Relaxed structures from a DFT study of the Mo vacancy at the 1/2⟨111⟩ screw dislocation in Mo (Im-3m)

They can include metastable forms and reference structures, such as a clean host or a free molecule. Learned potentials proposed many of the starting structures, and made any amorphous part.

The defect in the dipole's cell (Mo692), relaxed in PBEsol with the first 510 atoms held:
692
Lattice="26.8772 -24.396 1.3538 26.8772 24.396 -1.3538 0 0 8.1315" pbc="T T T"
Mo 27.551 21.079 -1.038
Mo 37.763 12.198 -0.619
Mo 14.741 12.197 -0.55
Mo 18.612 9.994 -0.378
Mo 18.611 14.401 -0.379
Mo 33.944 14.419 -0.445
Mo 18.619 5.584 -0.28
Mo 22.465 7.778 -0.258
Mo 30.125 7.75 -0.296
Mo 26.304 9.98 -0.275
Mo 22.466 12.197 -0.3
Mo 30.128 12.197 -0.337
Mo 26.304 14.414 -0.275
Mo 22.464 16.616 -0.258
Mo 30.125 16.645 -0.294
Mo 26.291 5.543 -0.197
Mo 26.291 18.851 -0.195
Mo 30.104 21.093 -0.162
Mo 18.591 1.157 -0.052
Mo 9.552 3.385 -0.087
Mo 22.445 3.35 -0.132
Mo 26.25 1.105 -0.048
Mo 26.25 23.29 -0.046
Mo 9.573 7.785 0.066
Mo 18.54 -3.298 0.217
Mo 14.756 -1.093 0.219
Mo 13.46 5.582 0.335
Mo 13.452 9.99 0.295
Mo 36.489 14.414 0.348
Mo 4.481 -1.073 0.375
Mo 50.574 -1.123 0.409
Mo 14.707 -5.544 0.492
Mo 8.275 1.167 0.533
Mo 17.328 7.789 0.514
Mo 17.321 12.197 0.467
Mo 32.672 12.197 0.495
Mo 32.671 16.646 0.538
Mo 37.745 -9.991 0.606
Mo 4.43 3.369 0.609
Mo 21.183 9.991 0.593
Mo 28.854 9.975 0.601
Mo 25.027 12.197 0.622
Mo 21.183 14.403 0.593
Mo 28.854 14.42 0.602
Mo 10.887 -7.77 0.749
Mo 13.476 1.164 0.683
Mo 17.332 3.379 0.684
Mo 28.844 5.531 0.683
Mo 21.181 5.573 0.682
Mo 25.023 7.767 0.661
Mo 25.022 16.627 0.661
Mo 21.18 18.821 0.681
Mo 28.843 18.864 0.685
Mo 10.882 -3.336 0.824
Mo 24.998 3.333 0.777
Mo 8.274 5.585 0.841
Mo 24.997 21.062 0.779
Mo 24.946 -1.106 0.948
Mo 21.143 1.14 0.86
Mo 7.066 -5.528 0.996
Mo 28.752 -3.35 1.032
Mo 17.288 -1.068 1.019
Mo 24.905 -18.852 1.096
Mo 24.905 -5.544 1.097
Mo 21.092 -3.304 1.065
Mo 12.16 3.405 1.129
Mo 12.16 7.783 1.13
Mo 32.578 -18.811 1.182
Mo 21.071 -16.646 1.194
Mo 28.732 -16.617 1.158
Mo 24.893 -14.415 1.175
Mo 21.069 -12.198 1.237
Mo 28.731 -12.198 1.2
Mo 24.893 -9.98 1.175
Mo 21.071 -7.75 1.196
Mo 28.732 -7.779 1.159
Mo 49.321 -3.351 1.222
Mo 7.031 -1.067 1.238
Mo 32.585 -14.402 1.279
Mo 17.252 -9.977 1.346
Mo 32.585 -9.994 1.279
Mo 17.254 -5.528 1.26
Mo 16.033 9.992 1.327
Mo 35.216 12.198 1.302
Mo 16.033 14.403 1.326
Mo 35.217 16.638 1.335
Mo 36.455 -12.198 1.45
Mo 13.438 -3.337 1.432
Mo 3.176 1.141 1.397
Mo 16.046 5.584 1.418
Mo 31.4 9.973 1.448
Mo 31.4 14.422 1.449
Mo 13.434 -12.198 1.52
Mo 13.433 -7.771 1.506
Mo 19.9 7.787 1.502
Mo 23.747 9.985 1.53
Mo 19.897 12.197 1.456
Mo 27.58 12.197 1.513
Mo 23.747 14.409 1.53
Mo 19.899 16.607 1.502
Mo 31.394 18.871 1.538
Mo 40.328 -9.991 1.648
Mo 10.846 1.166 1.581
Mo 6.988 3.379 1.576
Mo 19.891 3.368 1.649
Mo 23.737 5.558 1.61
Mo 27.576 7.757 1.552
Mo 27.576 16.637 1.553
Mo 23.736 18.836 1.611
Mo 16.045 1.166 1.726
Mo 27.551 3.316 1.671
Mo 27.551 21.079 1.672
Mo 27.5 -23.273 1.845
Mo 9.613 -5.544 1.763
Mo 27.5 -1.123 1.845
Mo 23.697 1.122 1.766
Mo 23.645 -21.079 1.938
Mo 23.645 -3.317 1.94
Mo 19.838 -1.074 1.882
Mo 10.861 5.582 1.923
Mo 27.46 -18.837 2
Mo 27.46 -5.559 2.001
Mo 5.78 -3.297 2.04
Mo 9.564 -1.092 2.039
Mo 23.621 -16.638 2.058
Mo 31.297 -16.608 2.109
Mo 27.449 -14.409 2.081
Mo 23.616 -12.198 2.098
Mo 27.449 -9.986 2.081
Mo 23.62 -7.758 2.059
Mo 31.297 -7.788 2.109
Mo 19.802 -5.525 2.075
Mo 15.989 -3.308 2.129
Mo 37.763 12.198 2.091
Mo 19.796 -14.423 2.162
Mo 31.3 -12.198 2.155
Mo 19.796 -9.974 2.163
Mo 1.927 -1.089 2.201
Mo 14.747 7.785 2.193
Mo 14.741 12.197 2.161
Mo 35.164 -14.403 2.285
Mo 15.981 -12.198 2.309
Mo 35.163 -9.993 2.284
Mo 15.98 -7.759 2.277
Mo 51.823 1.105 2.303
Mo 5.729 1.157 2.31
Mo 14.768 3.384 2.347
Mo 18.612 9.994 2.332
Mo 18.611 14.401 2.332
Mo 33.944 14.419 2.266
Mo 18.619 5.584 2.431
Mo 30.125 7.75 2.415
Mo 26.304 9.98 2.436
Mo 22.466 12.197 2.411
Mo 30.128 12.197 2.373
Mo 26.304 14.414 2.436
Mo 30.125 16.645 2.417
Mo 39.037 -12.198 2.483
Mo 12.16 -9.986 2.483
Mo 12.16 -5.555 2.483
Mo 12.159 -1.109 2.486
Mo 26.291 5.543 2.514
Mo 22.465 7.778 2.452
Mo 22.464 16.616 2.452
Mo 26.291 18.851 2.515
Mo 30.104 21.093 2.549
Mo 9.552 3.385 2.624
Mo 22.445 3.35 2.579
Mo 26.25 1.105 2.663
Mo 18.591 1.157 2.659
Mo 26.25 23.29 2.665
Mo 26.199 -21.062 2.832
Mo 8.331 -3.307 2.838
Mo 26.198 -3.333 2.834
Mo 22.392 -1.089 2.766
Mo 9.573 7.785 2.777
Mo 22.353 -18.865 2.926
Mo 30.016 -18.822 2.929
Mo 26.174 -16.628 2.949
Mo 26.174 -7.768 2.95
Mo 30.016 -5.574 2.929
Mo 22.352 -5.531 2.928
Mo 18.54 -3.298 2.928
Mo 14.756 -1.093 2.93
Mo 22.342 -14.42 3.009
Mo 30.013 -14.404 3.018
Mo 26.17 -12.198 2.989
Mo 22.342 -9.975 3.01
Mo 30.013 -9.992 3.018
Mo 13.46 5.582 3.046
Mo 13.452 9.99 3.005
Mo 33.869 -16.606 3.099
Mo 18.525 -12.198 3.116
Mo 33.875 -12.198 3.144
Mo 18.525 -7.75 3.074
Mo 4.481 -1.073 3.086
Mo 50.574 -1.123 3.12
Mo 36.489 14.414 3.059
Mo 14.707 -5.544 3.203
Mo 8.275 1.167 3.243
Mo 17.328 7.789 3.224
Mo 17.321 12.197 3.178
Mo 32.672 12.197 3.205
Mo 32.671 16.646 3.249
Mo 37.745 -14.406 3.317
Mo 14.708 -9.982 3.263
Mo 37.745 -9.991 3.316
Mo 4.43 3.369 3.32
Mo 21.183 9.991 3.303
Mo 28.854 9.975 3.312
Mo 25.027 12.197 3.332
Mo 21.183 14.403 3.303
Mo 28.854 14.42 3.313
Mo 13.476 1.164 3.394
Mo 17.332 3.379 3.394
Mo 28.844 5.531 3.393
Mo 21.181 5.573 3.393
Mo 25.023 7.767 3.371
Mo 25.022 16.627 3.372
Mo 21.18 18.821 3.392
Mo 28.844 18.864 3.396
Mo 10.887 -7.77 3.459
Mo 10.882 -3.336 3.535
Mo 24.998 3.333 3.488
Mo 24.997 21.062 3.489
Mo 21.143 1.14 3.571
Mo 8.274 5.585 3.552
Mo 28.753 -21.045 3.743
Mo 7.066 -5.528 3.707
Mo 28.752 -3.35 3.743
Mo 17.288 -1.068 3.73
Mo 24.946 -1.106 3.658
Mo 24.905 -18.852 3.806
Mo 24.905 -5.544 3.808
Mo 21.092 -3.304 3.775
Mo 12.16 3.405 3.839
Mo 12.16 7.783 3.84
Mo 32.578 -18.811 3.893
Mo 21.071 -16.646 3.905
Mo 28.732 -16.617 3.869
Mo 24.893 -14.415 3.885
Mo 21.069 -12.198 3.948
Mo 28.731 -12.198 3.911
Mo 24.893 -9.98 3.886
Mo 21.071 -7.75 3.906
Mo 28.732 -7.779 3.869
Mo 49.321 -3.351 3.932
Mo 7.031 -1.067 3.949
Mo 32.585 -14.402 3.989
Mo 32.585 -9.994 3.989
Mo 17.254 -5.528 3.97
Mo 16.033 9.992 4.037
Mo 35.216 12.198 4.013
Mo 16.033 14.403 4.036
Mo 35.217 16.638 4.045
Mo 17.253 -9.977 4.056
Mo 13.438 -3.337 4.143
Mo 3.176 1.141 4.108
Mo 16.046 5.584 4.129
Mo 13.434 -12.198 4.23
Mo 36.455 -12.198 4.161
Mo 13.433 -7.771 4.217
Mo 19.9 7.787 4.213
Mo 23.747 9.985 4.24
Mo 31.4 9.973 4.158
Mo 19.897 12.197 4.166
Mo 27.58 12.197 4.223
Mo 23.747 14.409 4.24
Mo 31.4 14.422 4.159
Mo 19.899 16.607 4.212
Mo 31.394 18.871 4.248
Mo 10.846 1.166 4.292
Mo 6.988 3.379 4.286
Mo 23.737 5.558 4.321
Mo 27.576 7.757 4.262
Mo 27.576 16.637 4.264
Mo 23.736 18.836 4.321
Mo 40.328 -9.991 4.359
Mo 16.045 1.166 4.437
Mo 27.551 3.316 4.381
Mo 19.891 3.368 4.359
Mo 27.551 21.079 4.383
Mo 9.613 -5.544 4.473
Mo 23.697 1.122 4.476
Mo 27.5 -23.273 4.556
Mo 23.645 -21.079 4.649
Mo 19.838 -1.074 4.593
Mo 27.5 -1.123 4.556
Mo 10.861 5.582 4.634
Mo 27.46 -18.837 4.71
Mo 27.46 -5.559 4.711
Mo 23.645 -3.317 4.651
Mo 9.564 -1.092 4.749
Mo 23.621 -16.638 4.768
Mo 31.297 -16.608 4.82
Mo 27.449 -14.409 4.792
Mo 23.616 -12.198 4.809
Mo 27.449 -9.986 4.792
Mo 23.62 -7.758 4.77
Mo 31.297 -7.788 4.819
Mo 19.802 -5.525 4.785
Mo 5.78 -3.298 4.751
Mo 15.989 -3.308 4.839
Mo 37.763 12.198 4.802
Mo 19.796 -14.423 4.873
Mo 31.3 -12.198 4.865
Mo 19.796 -9.974 4.874
Mo 1.927 -1.089 4.911
Mo 14.747 7.785 4.903
Mo 14.741 12.197 4.871
Mo 35.164 -14.403 4.996
Mo 15.981 -12.198 5.019
Mo 35.163 -9.993 4.995
Mo 15.98 -7.759 4.987
Mo 51.823 1.105 5.013
Mo 5.729 1.157 5.021
Mo 18.612 9.994 5.043
Mo 18.611 14.401 5.042
Mo 33.944 14.419 4.976
Mo 14.768 3.384 5.058
Mo 18.619 5.584 5.141
Mo 30.125 7.75 5.125
Mo 26.304 9.98 5.146
Mo 22.466 12.197 5.121
Mo 30.128 12.197 5.084
Mo 26.304 14.414 5.146
Mo 30.125 16.645 5.127
Mo 39.037 -12.198 5.193
Mo 12.16 -9.986 5.193
Mo 12.16 -5.555 5.193
Mo 12.159 -1.109 5.196
Mo 26.291 5.543 5.224
Mo 22.465 7.778 5.163
Mo 22.464 16.616 5.163
Mo 26.291 18.851 5.226
Mo 9.552 3.385 5.334
Mo 22.445 3.35 5.289
Mo 30.104 21.093 5.259
Mo 26.25 1.105 5.373
Mo 18.591 1.157 5.369
Mo 26.25 23.29 5.375
Mo 26.199 -21.062 5.543
Mo 8.331 -3.307 5.549
Mo 26.198 -3.333 5.544
Mo 22.392 -1.089 5.476
Mo 9.573 7.785 5.487
Mo 22.353 -18.865 5.636
Mo 30.016 -18.822 5.64
Mo 30.016 -5.574 5.639
Mo 22.352 -5.531 5.639
Mo 18.54 -3.298 5.638
Mo 14.756 -1.093 5.64
Mo 26.174 -16.628 5.66
Mo 22.342 -14.42 5.719
Mo 30.013 -14.404 5.729
Mo 26.17 -12.198 5.7
Mo 22.342 -9.975 5.72
Mo 30.013 -9.992 5.729
Mo 26.174 -7.768 5.661
Mo 13.452 9.99 5.716
Mo 33.869 -16.606 5.809
Mo 18.525 -12.198 5.827
Mo 18.525 -7.75 5.785
Mo 4.481 -1.073 5.796
Mo 50.574 -1.123 5.83
Mo 13.46 5.582 5.756
Mo 36.489 14.414 5.769
Mo 33.875 -12.198 5.854
Mo 14.707 -5.544 5.913
Mo 17.328 7.789 5.935
Mo 17.321 12.197 5.888
Mo 32.672 12.197 5.916
Mo 37.745 -14.406 6.027
Mo 14.708 -9.982 5.973
Mo 37.745 -9.991 6.027
Mo 8.275 1.167 5.954
Mo 4.43 3.369 6.03
Mo 21.183 9.991 6.014
Mo 28.854 9.975 6.022
Mo 25.027 12.197 6.043
Mo 21.183 14.403 6.014
Mo 28.854 14.42 6.024
Mo 32.671 16.646 5.96
Mo 13.476 1.164 6.105
Mo 17.332 3.379 6.105
Mo 28.844 5.531 6.104
Mo 21.181 5.573 6.103
Mo 25.023 7.767 6.082
Mo 25.022 16.627 6.083
Mo 21.18 18.821 6.103
Mo 28.844 18.864 6.107
Mo 10.887 -7.77 6.17
Mo 10.882 -3.336 6.245
Mo 24.998 3.333 6.198
Mo 24.997 21.062 6.2
Mo 21.143 1.14 6.281
Mo 8.274 5.585 6.262
Mo 7.066 -5.528 6.417
Mo 17.288 -1.068 6.44
Mo 24.946 -1.106 6.369
Mo 28.753 -21.045 6.454
Mo 24.905 -18.852 6.517
Mo 24.905 -5.544 6.518
Mo 28.752 -3.35 6.453
Mo 21.092 -3.304 6.486
Mo 32.578 -18.811 6.603
Mo 21.071 -16.646 6.615
Mo 28.732 -16.617 6.579
Mo 24.893 -14.415 6.596
Mo 28.731 -12.198 6.621
Mo 24.893 -9.98 6.596
Mo 21.071 -7.75 6.617
Mo 28.732 -7.779 6.58
Mo 49.321 -3.351 6.643
Mo 12.16 3.405 6.55
Mo 12.16 7.783 6.551
Mo 32.585 -14.402 6.7
Mo 21.069 -12.198 6.658
Mo 32.585 -9.994 6.7
Mo 17.254 -5.528 6.681
Mo 7.031 -1.067 6.659
Mo 16.033 9.992 6.748
Mo 35.216 12.198 6.724
Mo 16.033 14.403 6.747
Mo 17.253 -9.977 6.767
Mo 3.176 1.141 6.819
Mo 16.046 5.584 6.839
Mo 35.217 16.638 6.756
Mo 13.434 -12.198 6.941
Mo 36.455 -12.198 6.871
Mo 13.433 -7.771 6.927
Mo 13.438 -3.337 6.854
Mo 19.9 7.787 6.924
Mo 31.4 9.973 6.869
Mo 19.897 12.197 6.877
Mo 27.58 12.197 6.934
Mo 31.4 14.422 6.87
Mo 19.899 16.607 6.923
Mo 10.846 1.166 7.003
Mo 6.988 3.379 6.997
Mo 23.737 5.558 7.032
Mo 27.576 7.757 6.973
Mo 23.747 9.985 6.951
Mo 23.747 14.409 6.951
Mo 27.576 16.637 6.974
Mo 23.736 18.836 7.032
Mo 31.394 18.871 6.959
Mo 40.328 -9.991 7.069
Mo 16.045 1.166 7.148
Mo 27.551 3.316 7.092
Mo 19.891 3.368 7.07
Mo 9.613 -5.544 7.184
Mo 23.697 1.122 7.187
Mo 27.5 -23.273 7.266
Mo 19.838 -1.074 7.304
Mo 27.5 -1.123 7.266
Mo 10.861 5.582 7.345
Mo 23.645 -21.079 7.359
Mo 27.46 -18.837 7.421
Mo 27.46 -5.559 7.421
Mo 23.645 -3.317 7.361
Mo 23.621 -16.638 7.479
Mo 31.297 -16.608 7.53
Mo 27.449 -14.409 7.502
Mo 23.616 -12.198 7.519
Mo 27.449 -9.986 7.502
Mo 23.62 -7.758 7.48
Mo 31.297 -7.788 7.529
Mo 19.802 -5.525 7.496
Mo 5.78 -3.297 7.462
Mo 15.989 -3.308 7.55
Mo 9.564 -1.092 7.46
Mo 19.796 -14.423 7.583
Mo 31.3 -12.198 7.575
Mo 19.796 -9.974 7.584
Mo 1.927 -1.089 7.622
Mo 14.747 7.785 7.614
Mo 35.164 -14.403 7.705
Mo 15.981 -12.198 7.729
Mo 35.163 -9.993 7.705
Mo 15.98 -7.759 7.698
Mo 51.823 1.105 7.724
Mo 5.729 1.157 7.732
Mo 14.768 3.384 7.769
Mo 39.037 -12.198 7.903
Mo 12.16 -9.986 7.904
Mo 12.16 -5.555 7.904
Mo 12.159 -1.109 7.907
Mo 22.392 -1.089 8.187
Mo 26.199 -21.062 8.253
Mo 22.353 -18.865 8.346
Mo 30.016 -5.574 8.349
Mo 22.352 -5.531 8.349
Mo 8.33 -3.307 8.26
Mo 26.198 -3.333 8.254
Mo 30.016 -18.822 8.35
Mo 26.174 -16.628 8.37
Mo 22.342 -14.42 8.429
Mo 30.013 -14.404 8.439
Mo 26.17 -12.198 8.41
Mo 22.342 -9.975 8.43
Mo 30.013 -9.992 8.439
Mo 26.174 -7.768 8.371
Mo 33.869 -16.606 8.519
Mo 18.525 -12.198 8.537
Mo 18.525 -7.75 8.495
Mo 33.875 -12.198 8.564
Mo 37.745 -14.406 8.737
Mo 14.708 -9.982 8.684
Mo 28.753 -21.045 9.164
Mo 33.945 9.973 -0.441
Mo 30.109 3.302 -0.155
Mo 44.122 5.517 -0.112
Mo 40.312 3.313 0.052
Mo 40.309 7.763 0.147
Mo 33.873 -3.371 0.238
Mo 46.763 -3.366 0.281
Mo 42.908 -1.16 0.323
Mo 37.773 -1.099 0.292
Mo 36.496 5.535 0.419
Mo 36.49 9.98 0.352
Mo 46.707 1.072 0.51
Mo 32.675 7.745 0.544
Mo 37.739 -5.574 0.572
Mo 32.668 3.289 0.705
Mo 42.857 3.294 0.731
Mo 46.676 5.52 0.71
Mo 41.621 -7.782 0.83
Mo 36.555 1.088 0.788
Mo 28.806 1.088 0.852
Mo 42.852 7.749 0.91
Mo 41.631 -3.363 0.97
Mo 32.618 -1.155 0.977
Mo 45.492 -5.582 1.064
Mo 39.036 5.562 1.128
Mo 39.037 9.982 1.128
Mo 32.581 -5.582 1.188
Mo 17.252 -14.421 1.342
Mo 36.443 -3.363 1.281
Mo 45.456 -1.156 1.276
Mo 35.222 7.749 1.346
Mo 36.452 -7.782 1.423
Mo 49.268 1.087 1.403
Mo 41.518 1.086 1.462
Mo 35.217 3.295 1.522
Mo 45.406 3.288 1.548
Mo 31.399 5.52 1.545
Mo 40.334 -5.575 1.68
Mo 31.367 1.072 1.743
Mo 41.578 5.536 1.836
Mo 44.202 -7.788 1.861
Mo 35.166 -1.16 1.929
Mo 41.584 9.979 1.905
Mo 31.31 -3.366 1.972
Mo 44.2 -3.371 2.014
Mo 40.3 -1.1 1.958
Mo 37.765 7.763 2.109
Mo 35.155 -5.578 2.204
Mo 48.018 -1.142 2.204
Mo 37.762 3.313 2.202
Mo 44.122 1.06 2.323
Mo 33.945 9.975 2.269
Mo 47.965 3.301 2.409
Mo 33.952 5.517 2.367
Mo 39.037 -7.78 2.482
Mo 39.045 -3.391 2.484
Mo 33.915 1.062 2.633
Mo 30.107 3.302 2.554
Mo 44.124 5.52 2.598
Mo 40.287 3.318 2.736
Mo 42.917 -5.579 2.757
Mo 30.057 -1.141 2.76
Mo 33.871 -3.376 2.945
Mo 40.309 7.765 2.86
Mo 46.763 -3.367 2.991
Mo 37.717 -1.186 3.012
Mo 42.885 -1.152 3.019
Mo 18.522 -16.651 3.065
Mo 33.871 -7.788 3.102
Mo 36.5 5.53 3.132
Mo 36.489 9.98 3.062
Mo 46.713 1.072 3.215
Mo 37.739 -5.573 3.278
Mo 32.674 7.746 3.254
Mo 32.66 3.292 3.418
Mo 42.85 3.295 3.442
Mo 46.676 5.52 3.42
Mo 41.623 -7.783 3.541
Mo 36.419 1.074 3.481
Mo 28.806 1.088 3.561
Mo 42.853 7.752 3.624
Mo 41.63 -3.365 3.665
Mo 32.609 -1.156 3.688
Mo 39.007 1.104 3.727
Mo 45.491 -5.582 3.774
Mo 39.035 5.543 3.84
Mo 39.037 9.982 3.84
Mo 32.582 -5.582 3.899
Mo 36.435 -3.382 3.998
Mo 45.46 -1.152 3.978
Mo 17.252 -14.423 4.051
Mo 36.451 -7.783 4.133
Mo 49.266 1.087 4.114
Mo 35.219 7.752 4.055
Mo 41.597 1.075 4.187
Mo 35.208 3.297 4.234
Mo 45.408 3.288 4.253
Mo 31.398 5.521 4.256
Mo 40.335 -5.579 4.393
Mo 31.363 1.071 4.458
Mo 41.572 5.525 4.54
Mo 44.203 -7.788 4.572
Mo 35.149 -1.174 4.65
Mo 41.584 9.979 4.615
Mo 31.312 -3.365 4.684
Mo 44.198 -3.371 4.72
Mo 40.338 -1.161 4.689
Mo 37.763 7.761 4.818
Mo 35.157 -5.579 4.917
Mo 48.019 -1.142 4.915
Mo 37.761 3.303 4.919
Mo 44.157 1.058 5.03
Mo 33.946 9.974 4.979
Mo 47.966 3.302 5.12
Mo 33.951 5.521 5.079
Mo 39.037 -7.781 5.192
Mo 39.037 -3.397 5.192
Mo 30.107 3.303 5.266
Mo 44.122 5.52 5.307
Mo 33.916 1.058 5.354
Mo 42.916 -5.579 5.467
Mo 30.055 -1.141 5.471
Mo 40.313 3.302 5.466
Mo 40.311 7.761 5.57
Mo 33.875 -3.371 5.663
Mo 46.761 -3.366 5.701
Mo 37.735 -1.161 5.693
Mo 42.925 -1.175 5.734
Mo 18.523 -16.651 5.776
Mo 33.871 -7.788 5.812
Mo 36.502 5.525 5.847
Mo 36.49 9.979 5.773
Mo 46.711 1.071 5.927
Mo 37.738 -5.578 5.991
Mo 32.674 7.746 5.965
Mo 32.666 3.288 6.132
Mo 46.676 5.52 6.131
Mo 36.477 1.076 6.196
Mo 42.866 3.296 6.151
Mo 41.623 -7.784 6.251
Mo 28.808 1.087 6.273
Mo 42.855 7.752 6.333
Mo 41.639 -3.382 6.385
Mo 32.614 -1.151 6.407
Mo 45.491 -5.582 6.485
Mo 39.038 5.543 6.547
Mo 39.037 9.982 6.549
Mo 32.582 -5.581 6.609
Mo 36.444 -3.364 6.718
Mo 45.465 -1.156 6.696
Mo 39.068 1.104 6.65
Mo 17.251 -14.423 6.762
Mo 36.451 -7.783 6.844
Mo 49.268 1.088 6.825
Mo 35.221 7.753 6.764
Mo 41.656 1.072 6.902
Mo 35.224 3.296 6.942
Mo 45.414 3.291 6.966
Mo 31.399 5.52 6.966
Mo 40.334 -5.573 7.106
Mo 31.361 1.072 7.17
Mo 44.203 -7.788 7.282
Mo 41.574 5.529 7.254
Mo 41.585 9.979 7.327
Mo 31.31 -3.366 7.394
Mo 44.203 -3.376 7.439
Mo 35.189 -1.151 7.364
Mo 40.356 -1.186 7.371
Mo 37.765 7.765 7.528
Mo 35.156 -5.578 7.627
Mo 48.018 -1.142 7.625
Mo 37.787 3.317 7.65
Mo 44.159 1.062 7.752
Mo 47.967 3.301 7.831
Mo 33.949 5.521 7.789
Mo 39.037 -7.78 7.902
Mo 39.029 -3.392 7.9
Mo 33.952 1.061 8.062
Mo 42.918 -5.579 8.18
Mo 30.056 -1.141 8.181
Mo 18.522 -16.65 8.486
Mo 33.871 -7.787 8.523
